Relaxed structures: amorphous SiO2/HfO2 with an oxide layer of 75% Nd and 25% Nb

Each slab has the added oxide between SiO2 below and HfO2 above. Learned potentials melted, quenched and relaxed it. DFT then relaxed only its middle, for up to 12 steps.

A slab (Hf24Nb2Nd6O110Si24), relaxed in r2SCAN:
166
Lattice="10.5 0 0 0 10.5 0 0 0 29" pbc="T T F"
O 6.88 1.986 5.025
O 9.453 3.037 5.014
O 0.9 5.006 5.118
O 8.8 5.603 5.239
O 7.811 8.13 5.26
O 8.746 0.333 5.398
O 3.539 5.602 5.416
O 6.226 5.941 5.518
Si 8.409 1.913 5.601
Si 9.922 4.499 5.635
O 1.839 7.519 5.629
O 4.389 0.881 5.677
O 4.967 3.49 5.724
Si 5.539 1.998 5.948
Si 2.026 5.938 5.882
Si 7.684 6.596 5.861
O 10.185 8.838 5.947
O 2.057 10.131 5.929
Si 4.941 5.082 6.035
Si 8.664 9.329 6.008
Si 1.22 8.806 6.371
Si 3.386 0.126 6.719
O 8.416 2.32 7.172
O 10.035 4.465 7.263
O 3.985 9.291 7.404
O 5.978 1.661 7.493
O 1.813 5.718 7.483
O 7.998 6.759 7.476
O 8.048 9.364 7.528
O 4.933 5.23 7.638
O 3.024 1.074 7.962
O 1.264 8.725 7.993
O 1.68 3.224 8.06
Si 0.859 4.606 8.177
O 5.887 7.891 8.187
Si 7.259 2.281 8.287
Si 7.469 8.053 8.328
Si 4.512 8.521 8.706
Si 2.814 2.352 8.919
O 6.732 3.707 8.883
Si 5.252 4.394 8.983
O 4.127 3.23 9.133
O 3.646 7.318 9.334
O 7.723 1.313 9.497
Si 0.975 9.367 9.463
O 0.628 0.472 9.586
O 0.386 5.095 9.63
O 7.822 8.058 9.893
O 4.725 9.716 9.853
O 10.301 8.567 10.203
O 2.863 1.281 10.313
O 5.091 5.36 10.259
O 2.252 9.258 10.458
O 1.527 3.067 10.603
Si 3.885 6.39 10.682
Si 3.481 10.283 10.696
Si 0.955 1.526 10.85
Si 8.306 1.236 11.002
Si 1.183 4.648 10.971
O 2.549 5.485 11.005
Si 8.883 8.617 10.973
O 9.841 1.87 11.093
O 8.422 10.136 11.449
O 4.241 7.289 11.929
O 7.592 2.087 12.144
O 0.236 4.689 12.253
O 3.713 10.44 12.296
O 1.315 1.163 12.437
O 8.915 7.827 12.372
Si 2.538 0.489 13.318
Nd 9.4 2.751 13.367
Nd 10.327 6.439 13.713
Nd 3.883 7.986 14.02
O 1.948 9.646 13.993
Nd 7.873 9.339 14.096
O 3.168 1.417 14.475
O 8.532 4.574 14.47
O 8.71 0.839 14.575
O 2.046 6.628 14.595
O 5.66 9.543 14.587
O 1.904 3.87 14.696
O 5.066 6.393 15.078
O 0.011 8.613 15.085
O 8.21 7.322 15.28
O 0.882 0.766 15.62
Si 1.254 9.639 15.627
O 10.056 2.804 15.698
Nb 1.853 2.474 15.828
O 0.009 5.473 15.769
Nd 5.064 0.649 15.983
Hf 6.651 6.273 16.057
O 2.745 9.09 16.227
Nb 9.01 4.399 16.333
Hf 1.99 5.69 16.324
Hf 9.021 1.086 16.553
O 6.999 4.37 16.591
O 8.293 9.607 16.641
Hf 9.622 7.891 16.843
O 7.129 1.516 16.919
O 3.424 2.294 16.951
O 0.551 9.537 17.262
O 1.497 3.778 17.404
O 0.967 7.041 17.381
O 8.821 6.011 17.503
O 3.426 6.502 17.62
O 9.07 3.154 17.912
O 6.353 6.879 17.929
O 5.58 9.966 17.899
Hf 2.438 8.28 18.136
O 9.292 0.538 18.635
Hf 7.539 9.898 18.67
O 2.663 10.309 18.67
Nd 6.372 3.057 18.778
O 9.018 8.334 18.766
Hf 2.903 3.112 18.912
O 4.359 4.452 18.897
Hf 4.876 6.395 19.224
Hf 0.598 10.308 19.222
O 4.293 1.783 19.402
Hf 10.388 3.643 19.445
Hf 8.09 6.584 19.358
O 4.007 8.22 19.495
Hf 4.502 10.303 19.537
O 1.21 1.791 19.644
O 6.769 0.986 19.781
O 1.597 4.566 19.804
O 6.602 5.204 19.834
O 1.238 8.517 19.802
O 9.218 5.043 19.936
O 6.815 8.389 19.894
O 0.102 3.174 21.456
O 5.353 3.178 21.465
O 0.101 6.677 21.456
O 5.353 6.679 21.463
O 0.103 10.178 21.46
O 5.354 10.181 21.464
O 2.633 3.18 21.652
O 7.882 3.181 21.658
O 2.632 6.678 21.656
O 7.882 6.682 21.664
O 2.634 10.177 21.655
O 7.883 10.183 21.659
Hf 1.518 1.428 21.937
Hf 6.768 1.431 21.948
Hf 1.52 4.927 21.938
Hf 6.77 4.931 21.948
Hf 1.52 8.428 21.94
Hf 6.771 8.432 21.947
Hf 4.104 3.178 23.047
Hf 9.358 3.178 23.045
Hf 4.106 6.677 23.048
Hf 9.36 6.678 23.048
Hf 4.106 10.178 23.047
Hf 9.357 10.18 23.047
O 0.156 1.429 23.417
O 5.404 1.428 23.424
O 0.156 4.926 23.413
O 5.404 4.93 23.423
O 0.156 8.424 23.416
O 5.404 8.428 23.42
O 2.961 1.431 23.463
O 8.213 1.432 23.472
O 2.961 4.928 23.469
O 8.214 4.929 23.474
O 2.962 8.429 23.47
O 8.214 8.434 23.474

A slab (Hf24Nb2Nd6O110Si24), relaxed in r2SCAN:
166
Lattice="10.5 0 0 0 10.5 0 0 0 30" pbc="T T F"
O 8.882 0.385 5.199
O 0.942 1.291 5.293
O 3.593 0.827 5.426
O 0.524 9.231 5.422
O 6.196 0.616 5.512
O 0.556 6.672 5.654
Si 10.387 0.167 5.779
O 2.601 3.229 5.935
Si 7.65 1.052 6.045
Si 2.325 1.642 6.035
O 7.774 2.646 5.992
O 9.667 4.363 6.151
O 2.803 8.039 6.158
O 5.389 7.23 6.341
Si 1.197 8.036 6.274
Si 4.857 0.524 6.41
O 7.023 5.058 6.415
O 4.294 5.002 6.746
Si 0.125 5.529 6.72
Si 8.195 3.984 6.771
Si 5.708 5.776 7.003
Si 4.173 8.086 7.019
Si 2.924 4.26 7.15
O 4.696 9.592 7.111
O 10.269 0.291 7.39
O 1.544 5.079 7.38
O 7.701 0.554 7.597
O 2.305 1.253 7.639
O 4.858 1.587 7.668
O 9.619 6.216 7.814
O 0.794 8.129 7.872
O 8.791 8.791 8.294
Si 8.999 10.402 8.3
O 8.339 3.732 8.368
Si 3.509 1.893 8.545
O 3.883 7.493 8.513
O 3.242 3.494 8.555
O 5.988 5.991 8.591
Si 9.894 7.629 8.55
O 9.118 1.026 9.508
Si 4.769 6.593 9.53
Si 8.508 2.594 9.613
O 3.417 1.32 10.058
O 10.201 7.565 10.108
O 7.061 2.566 10.243
O 3.739 5.558 10.235
O 9.587 3.24 10.715
O 5.456 7.382 10.749
O 1.607 4.069 10.998
O 7.942 6.744 11.127
Si 3.082 4.637 11.371
Si 9.495 7.005 11.424
Si 3.665 1.681 11.635
O 4.037 3.331 11.593
Si 0.11 4.083 11.609
O 10.119 5.586 11.769
Si 6.528 6.943 11.889
O 5.097 1.095 12.11
Nd 6.532 3.014 12.294
O 9.846 8.044 12.611
O 2.506 1.433 12.726
O 6.117 5.633 12.743
O 2.953 5.447 12.781
O 6.746 8.277 12.789
O 7.387 0.762 12.962
O 4.179 9.398 12.991
Nb 5.949 9.956 13.142
O 0.199 3.63 13.207
O 8.128 3.33 13.991
O 0.871 6.491 14.077
Si 10.292 7.703 14.132
O 5.018 3.154 14.223
Si 2.332 5.883 14.244
Si 9.613 3.6 14.501
Nd 1.904 2.367 14.685
O 3.349 7.03 14.812
O 0.582 8.974 14.8
Nd 2.997 9.356 14.79
Nd 5.192 5.435 14.917
O 8.977 7.274 14.944
Nd 8.217 0.998 15.006
O 6.13 9.951 14.992
O 10.172 2.212 15.179
O 2.526 4.576 15.188
Si 5.018 2.347 15.598
O 9.767 4.732 15.621
O 3.814 1.255 15.702
O 6.486 1.931 16.128
O 1.522 0.29 16.312
O 6.907 5.956 16.293
O 8.938 9.821 16.411
Hf 8.956 6.239 16.621
O 4.743 3.47 16.745
Nb 0.145 9.39 16.872
O 0.096 7.569 16.997
O 4.044 9.276 16.96
O 4.413 6.022 17.246
Nd 6.448 9.584 17.577
Hf 3.108 0.587 17.787
O 7.849 7.544 17.974
O 7.725 0.989 18.102
O 2.273 2.547 18.057
Hf 3.417 4.344 18.095
O 7.723 4.275 18.054
Hf 3.476 7.668 18.127
Hf 6.39 2.58 18.214
O 1.887 9.282 18.23
O 5.017 1.043 18.287
O 2.129 5.975 18.253
Hf 6.271 5.98 18.269
O 5.333 7.779 18.8
O 9.876 9.579 18.885
O 5.251 4.276 19.024
O 9.767 5.932 18.97
O 9.849 2.5 19.149
Hf 8.819 0.765 19.772
Hf 8.87 4.213 19.766
Hf 8.768 7.761 19.777
O 2.762 0.651 19.865
Hf 1.292 2.487 19.985
O 2.782 4.205 20.026
O 7.333 2.52 20.117
Hf 1.226 5.993 20.054
O 7.366 6.05 20.128
O 2.827 7.756 20.05
Hf 1.25 9.491 20.148
O 7.51 9.486 20.096
O 0.226 7.747 20.519
O 0.305 0.729 20.586
O 0.331 4.253 20.573
O 4.789 2.473 21.327
O 4.793 5.997 21.34
O 4.815 9.503 21.312
Hf 3.838 0.739 21.84
O 8.242 0.775 21.779
O 8.264 4.248 21.757
O 8.243 7.73 21.791
O 2.304 2.438 21.851
Hf 3.856 4.238 21.852
O 2.312 6.003 21.878
Hf 3.871 7.744 21.884
O 2.347 9.498 21.903
Hf 6.749 2.493 22.145
Hf 6.749 5.996 22.144
Hf 6.749 9.494 22.147
O 5.859 0.744 22.77
O 10.334 2.484 22.801
O 5.861 4.244 22.762
O 10.334 5.989 22.803
O 5.859 7.744 22.771
O 10.333 9.488 22.812
Hf 9.271 0.742 23.517
Hf 9.273 4.242 23.504
Hf 9.271 7.742 23.513
O 2.912 0.74 23.69
Hf 1.585 2.489 23.737
O 2.913 4.244 23.689
Hf 1.586 5.99 23.739
O 2.916 7.742 23.701
Hf 1.586 9.488 23.743
O 8.057 2.491 23.864
O 8.055 5.986 23.859
O 8.055 9.488 23.87
O 0.546 0.742 24.586
O 0.546 4.237 24.577
O 0.545 7.736 24.584

A slab (Hf24Nb2Nd6O110Si24), relaxed in r2SCAN:
166
Lattice="10.5 0 0 0 10.5 0 0 0 30" pbc="T T F"
O 8.595 2.858 5.468
O 0.786 3.398 5.644
O 10.207 0.818 5.732
O 5.875 2.416 5.789
O 2.65 5.409 5.806
O 3.262 2.797 5.942
O 3.583 8.041 6.016
O 1.741 9.798 6.008
Si 10.053 2.413 6.07
O 4.184 0.282 6.228
Si 2.167 3.931 6.347
Si 7.246 3.088 6.369
O 9.866 8.601 6.426
Si 4.482 1.883 6.473
Si 0.245 10.005 6.542
O 5.073 6.066 6.58
Si 3.532 6.531 6.62
O 7.477 7.368 6.618
Si 3.209 9.513 6.603
O 7.181 4.684 6.651
Si 6.567 6.095 7.154
Si 8.673 8.107 7.45
O 10.048 2.59 7.68
O 7.49 2.323 7.778
O 2.063 4.099 7.982
O 4.572 2.184 8.062
O 2.935 6.519 8.14
O 0.291 10.341 8.132
O 3.147 9.309 8.206
O 8.343 9.506 8.245
Si 8.811 2.454 8.7
O 8.938 7.068 8.719
O 6.499 6.269 8.775
Si 2.335 5.307 9.052
Si 9.527 10.202 9.142
O 8.964 1.139 9.598
Si 4.149 1.804 9.612
O 8.769 3.73 9.655
O 2.965 0.685 9.777
O 0.918 5.497 9.786
Si 7.677 6.766 9.785
Si 3.243 9.574 9.762
O 3.499 5.348 10.217
O 5.442 1.302 10.455
O 2.191 8.597 10.489
O 4.647 9.37 10.543
O 10.026 9.528 10.501
O 3.474 2.932 10.551
O 7.391 8.104 10.643
O 7.75 5.63 10.964
Si 8.523 4.202 11.171
Si 3.408 4.268 11.422
Si 0.756 5.43 11.389
Si 5.16 0.091 11.54
O 9.918 4.711 11.85
O 1.923 4.512 12.044
O 0.77 6.931 11.955
Si 1.825 8.162 11.995
Si 10.051 9.947 12.077
O 7.976 3.126 12.204
Si 7.368 8.695 12.162
O 6.57 10.116 12.193
O 10.115 0.995 12.445
O 1.046 9.46 12.633
O 4.108 0.419 12.701
O 4.36 4.234 12.716
O 8.87 9.04 12.69
O 3.133 7.738 12.845
O 6.649 7.754 13.236
Nd 2.058 1.178 13.545
Nb 9.278 2.5 13.744
O 0.575 2.94 13.91
Nd 7.239 5.794 14.347
Si 4.046 4.331 14.354
Si 2.855 7.301 14.42
O 8.817 4.146 14.542
O 3.139 5.684 14.553
O 1.287 7.508 14.679
O 8.872 1.296 15.005
O 3.195 3.095 14.976
O 5.494 4.434 15.033
Nd 5.767 9.227 15.081
Nd 0.408 5.169 15.204
O 3.662 8.255 15.424
O 9.082 6.596 15.611
O 8.153 9.352 15.603
O 1.994 0.597 15.658
O 6.163 0.815 15.876
O 6.569 7.167 16.012
O 0.491 3.391 16.647
Nd 1.444 8.753 16.696
Hf 2.217 2.296 16.818
Nb 8.23 7.838 16.765
Hf 7.84 0.542 16.855
Nd 5.853 3.04 16.991
O 1.217 6.371 16.983
O 8.137 2.667 17.064
O 9.836 8.854 17.615
O 3.95 1.798 17.741
O 6.915 9.163 17.722
O 0.997 1.34 18.093
Hf 9.766 2.808 18.249
O 2.34 4.111 18.371
O 5.171 4.546 18.477
O 6.44 1.183 18.561
O 9.764 4.824 18.61
O 9.026 0.892 18.656
O 8.275 7.141 18.695
Hf 1.179 5.708 18.784
O 1.442 7.954 18.968
O 4.662 7.946 19.064
Hf 4.556 1.082 19.616
Hf 6.591 8.254 19.552
Hf 9.847 8.399 19.641
Hf 3.848 4.23 19.795
O 3.014 10.18 19.789
O 8.171 3.179 19.886
Hf 1.427 1.126 19.999
Hf 7.692 1.079 20.105
O 3.002 2.352 20.141
O 2.824 6.049 20.107
Hf 3.109 8.121 20.118
Hf 8.436 5.148 20.154
O 8.18 9.48 20.157
O 0.271 2.705 20.361
O 10.312 6.444 20.395
O 5.75 10.047 20.444
O 5.479 2.702 20.478
O 6.738 6.345 20.475
O 0.392 9.905 20.478
O 4.175 1.107 22.042
O 9.425 1.113 22.036
O 4.171 4.61 22.04
O 9.419 4.612 22.037
O 4.173 8.111 22.043
O 9.422 8.104 22.04
O 1.45 1.105 22.238
O 6.702 1.107 22.229
O 1.448 4.607 22.243
O 6.698 4.607 22.23
O 1.45 8.101 22.241
O 6.7 8.107 22.231
Hf 0.336 2.856 22.524
Hf 5.584 2.856 22.521
Hf 0.334 6.354 22.53
Hf 5.584 6.357 22.52
Hf 0.337 9.854 22.523
Hf 5.584 9.857 22.524
Hf 2.921 1.104 23.628
Hf 8.171 1.107 23.619
Hf 2.922 4.604 23.629
Hf 8.168 4.606 23.621
Hf 2.922 8.103 23.63
Hf 8.169 8.105 23.622
O 4.215 2.856 23.994
O 7.021 2.857 24.047
O 9.463 2.859 23.992
O 4.218 6.357 23.997
O 7.022 6.357 24.046
O 9.463 6.356 24.001
O 4.215 9.859 24
O 7.023 9.857 24.048
O 9.463 9.86 23.99
O 1.773 2.855 24.054
O 1.775 6.354 24.061
O 1.773 9.853 24.053

A slab (Hf24Nb2Nd6O110Si24), relaxed in r2SCAN:
166
Lattice="10.5 0 0 0 10.5 0 0 0 29" pbc="T T F"
O 2.804 2.815 5.025
O 8.186 3.61 5.006
O 4.209 0.537 5.236
O 5.684 2.677 5.172
O 0.268 4.088 5.346
O 9.304 6.249 5.262
O 7.726 0.898 5.39
O 0.856 7.983 5.447
Si 4.201 2.12 5.598
Si 7.235 2.443 5.68
Si 9.264 4.665 5.679
O 8.827 8.846 5.689
O 6.186 9.282 5.668
O 3.549 8.567 5.755
Si 1.425 3.113 5.916
Si 9.853 7.605 5.999
Si 4.667 9.713 6.056
Si 7.643 9.903 6.081
O 0.707 1.694 6.31
Si 2.077 8.446 6.431
O 1.689 9.894 7.035
O 4.124 2.274 7.203
O 8.797 4.752 7.234
O 7.365 2.613 7.303
O 1.978 3.761 7.301
Si 0.971 0.713 7.593
O 10.065 7.369 7.625
O 4.688 10.034 7.645
O 2.145 7.383 7.663
O 7.71 10.076 7.692
Si 2.926 2.761 8.17
Si 7.881 3.848 8.22
O 10.11 0.345 8.356
O 5.224 7.293 8.411
O 1.993 1.491 8.6
O 6.593 4.8 8.618
Si 0.854 7.152 8.628
Si 4.877 8.866 8.811
Si 8.685 10.386 8.943
Si 5.909 6.085 9.339
O 8.85 3.429 9.443
O 3.467 3.571 9.414
O 0.974 5.853 9.556
O 3.481 8.96 9.636
O 0.634 8.37 9.722
O 8.625 9.001 9.797
O 6.045 9.272 9.867
O 8.296 1.025 10.011
O 7.09 6.839 10.159
O 4.795 5.561 10.397
Si 7.281 8.407 10.461
O 3.848 0.901 10.688
Si 9.052 2.348 10.663
Si 3.764 4.369 10.768
Si 3.334 9.886 10.946
Si 1.069 5.747 11.2
Si 0.752 8.634 11.308
O 10.371 2.068 11.509
O 2.441 4.939 11.482
O 1.771 9.898 11.454
O 7.954 2.863 11.795
O 4.393 3.299 11.801
O 10.23 5.208 11.827
O 1.346 7.243 11.914
Si 4.35 1.702 12.028
O 7.412 8.546 12.075
O 4.19 9.197 12.135
O 5.886 1.267 12.264
O 10.025 9.11 12.29
Si 7.319 1.74 12.765
O 8.275 0.425 12.968
Si 8.542 9.312 12.956
O 3.39 1.131 13.199
Nd 0.99 1.126 13.62
Nd 9.425 4.42 13.703
Nb 3.951 9.608 13.987
O 1.205 3.494 14.123
O 7.357 2.422 14.219
O 7.26 5.186 14.218
O 8.354 8.847 14.471
O 2.093 9.59 14.489
O 4.176 7.818 14.568
O 5.522 10.268 14.621
O 4.159 3.521 14.663
Nd 6.472 7.339 14.982
Hf 6.034 3.804 15.122
O 10.309 5.918 15.163
Nd 1.736 7.263 15.183
O 9.873 1.309 15.368
Nb 2.447 3.566 15.518
Nd 7.609 0.401 15.721
O 1.987 1.707 15.88
O 2.537 5.371 16.009
O 5.679 5.443 16.233
O 6.076 2.248 16.439
O 6.393 8.905 16.691
Hf 0.305 1.675 17.126
O 1.172 3.556 17.293
Nd 10.219 5.401 17.447
O 1.126 7.457 17.457
O 9.036 3.275 17.622
O 1.236 10.38 17.646
O 9.09 0.045 17.706
O 3.686 3.575 17.71
O 3.767 7.234 17.81
O 8.965 7.445 17.77
O 4.195 0.131 17.994
Hf 4.823 5.39 18.035
Hf 5.034 2.049 18.145
Hf 5.162 8.736 18.227
Hf 10.434 8.914 18.184
O 6.082 3.943 18.734
O 6.117 6.783 18.682
O 6.726 1.536 19.027
O 1.32 1.839 19.212
Hf 2.522 0.127 19.316
Hf 7.958 3.427 19.273
Hf 2.275 3.612 19.274
O 1.246 5.399 19.289
Hf 2.385 7.123 19.334
Hf 7.859 7.26 19.398
Hf 8.033 0.149 19.463
O 6.69 9.111 19.469
O 8.71 5.35 19.659
O 1.302 8.861 19.667
O 3.783 1.942 19.846
O 3.726 5.382 19.813
O 9.09 1.844 19.95
O 3.802 8.851 19.873
O 9.197 8.894 19.888
O 2.619 0.131 21.511
O 7.87 0.124 21.511
O 2.615 3.619 21.508
O 7.866 3.627 21.511
O 2.621 7.125 21.506
O 7.869 7.124 21.512
O 5.148 0.125 21.702
O 10.396 0.124 21.709
O 5.144 3.623 21.704
O 10.394 3.625 21.707
O 5.146 7.125 21.708
O 10.396 7.123 21.701
Hf 4.029 1.873 21.995
Hf 9.282 1.874 21.995
Hf 4.033 5.374 21.99
Hf 9.28 5.374 21.995
Hf 4.034 8.876 21.992
Hf 9.282 8.873 21.995
Hf 1.368 0.124 23.096
Hf 6.617 0.124 23.095
Hf 1.367 3.623 23.094
Hf 6.615 3.623 23.095
Hf 1.368 7.122 23.09
Hf 6.619 7.123 23.098
O 0.219 1.875 23.522
O 2.661 1.875 23.47
O 5.468 1.873 23.521
O 7.909 1.876 23.466
O 0.221 5.377 23.52
O 2.662 5.373 23.461
O 5.47 5.374 23.519
O 7.911 5.376 23.47
O 0.221 8.871 23.521
O 2.662 8.876 23.462
O 5.471 8.877 23.523
O 7.912 8.874 23.468

A slab (Hf24Nb2Nd6O110Si24), relaxed in r2SCAN:
166
Lattice="10.5 0 0 0 10.5 0 0 0 29" pbc="T T F"
O 7.322 1.73 5.002
O 6.641 9.567 5.082
O 9.236 10.458 5.111
O 0.609 8.67 5.227
O 7.77 4.581 5.32
O 7.495 7.1 5.268
O 1.306 0.767 5.471
O 10.034 6.24 5.534
Si 7.697 0.242 5.554
O 2.22 6.694 5.728
O 4.83 7.526 5.67
Si 6.352 8.117 5.814
Si 0.179 10.134 5.765
O 3.028 2.708 5.941
Si 7.357 3.101 5.909
Si 8.454 5.959 5.91
O 4.219 4.967 6.03
Si 0.727 7.261 6.028
Si 3.73 6.478 6.294
O 5.844 3.1 6.526
Si 1.938 1.7 6.643
Si 4.263 3.494 6.697
O 8.655 2.882 6.837
O 7.672 0.173 7.189
O 0.671 2.4 7.444
O 6.643 8.289 7.397
O 0.143 10.117 7.396
O 8.443 6.073 7.543
O 0.541 7.594 7.628
O 2.887 0.908 7.729
O 3.634 6.554 7.892
Si 9.725 2.888 8.025
Si 7.491 9.409 8.197
O 3.903 3.24 8.289
Si 0.024 8.908 8.476
O 10.012 4.357 8.659
O 8.9 8.835 8.76
Si 3.535 1.77 8.944
Si 8.787 5.419 8.993
O 4.163 8.941 9.043
O 9.196 1.984 9.287
Si 3.893 7.346 9.271
O 4.855 0.976 9.41
O 7.357 4.767 9.456
O 6.717 9.795 9.525
O 0.73 9.107 9.866
Si 5.115 9.96 9.891
O 2.497 6.984 9.975
O 2.529 1.729 10.211
O 9.214 6.352 10.296
O 5.065 6.896 10.303
Si 8.81 2.232 10.862
Si 6.83 4.287 10.94
O 7.252 2.738 10.979
O 1.442 4.87 11.228
O 5.339 4.674 11.431
Si 2.104 6.331 11.38
O 5.259 9.661 11.429
O 9.852 3.312 11.482
Si 0.953 8.98 11.475
Si 2.526 0.971 11.662
O 2.365 9.81 11.652
O 8.861 0.936 11.77
Si 4.964 6.249 11.836
Nd 7.683 9.441 11.796
Si 8.852 6.201 11.929
O 7.67 5.116 12.034
O 1.141 7.463 12.004
Si 0.387 4.256 12.291
O 3.405 6.173 12.311
O 10.233 9.553 12.292
O 3.831 1.247 12.534
O 1.242 1.495 12.477
O 8.405 7.499 12.714
O 9.996 5.505 12.826
O 5.647 7.177 12.939
Hf 10.213 0.721 13.579
Nd 4.443 9.534 13.585
O 0.994 3.786 13.691
O 6.833 9.684 13.796
Nd 2.848 2.422 14.321
O 8.748 1.728 14.401
O 5.518 2.219 14.786
O 2.803 0.183 14.86
Nd 7.21 7.358 14.91
O 0.013 9.714 14.901
O 6.005 5.203 15.187
O 0.766 1.684 15.303
Nd 9.697 3.648 15.298
Nd 7.05 0.509 15.713
O 5.133 9.343 15.779
Nb 5.782 3.608 15.977
O 8.809 5.768 15.96
Nb 1.338 10.281 16.06
O 3.648 3.133 16.321
O 8.074 8.983 16.378
O 7.579 2.954 16.543
O 2.309 8.746 16.555
Hf 4.038 9.351 17.438
O 0.093 0.036 17.699
O 2.607 0.591 17.7
O 10.27 3.97 17.723
O 5.232 0.709 17.786
O 5.288 3.761 17.873
Hf 9.128 5.913 17.903
O 4.878 7.674 17.918
O 8.03 0.682 18.023
O 10.343 7.59 17.955
Hf 3.787 2.226 18.112
Hf 8.888 9.177 18.169
O 7.732 7.197 18.414
Hf 8.711 2.556 18.465
O 7.912 4.48 18.764
O 2.082 5.752 19.179
O 2.153 2.514 19.275
Hf 1.189 0.35 19.382
O 2.253 9.14 19.356
Hf 6.371 0.523 19.51
Hf 0.978 4.148 19.483
Hf 1.126 7.495 19.502
Hf 6.052 7.682 19.456
Hf 6.167 4.056 19.593
O 7.437 9.323 19.604
O 4.849 2.319 19.942
O 7.356 2.311 19.867
O 10.146 2.291 19.878
O 10.127 5.783 19.933
O 4.954 9.451 19.913
O 5.293 5.829 19.995
O 10.235 9.365 19.963
O 0.858 0.572 21.614
O 6.108 0.572 21.603
O 0.857 4.07 21.61
O 6.106 4.075 21.604
O 0.859 7.576 21.609
O 6.107 7.572 21.602
O 3.58 0.576 21.796
O 8.833 0.573 21.804
O 3.576 4.073 21.795
O 8.831 4.074 21.803
O 3.581 7.574 21.803
O 8.829 7.576 21.798
Hf 4.696 2.325 22.083
Hf 9.948 2.324 22.095
Hf 4.694 5.823 22.085
Hf 9.944 5.826 22.089
Hf 4.697 9.325 22.083
Hf 9.948 9.323 22.094
Hf 2.115 0.573 23.195
Hf 7.36 0.572 23.189
Hf 2.11 4.072 23.193
Hf 7.357 4.073 23.19
Hf 2.11 7.573 23.194
Hf 7.357 7.573 23.188
O 0.816 2.325 23.571
O 3.26 2.324 23.612
O 6.064 2.326 23.557
O 8.505 2.323 23.616
O 0.812 5.827 23.561
O 3.254 5.819 23.614
O 6.06 5.824 23.56
O 8.502 5.826 23.613
O 0.818 9.322 23.569
O 3.26 9.326 23.613
O 6.064 9.324 23.558
O 8.506 9.321 23.616
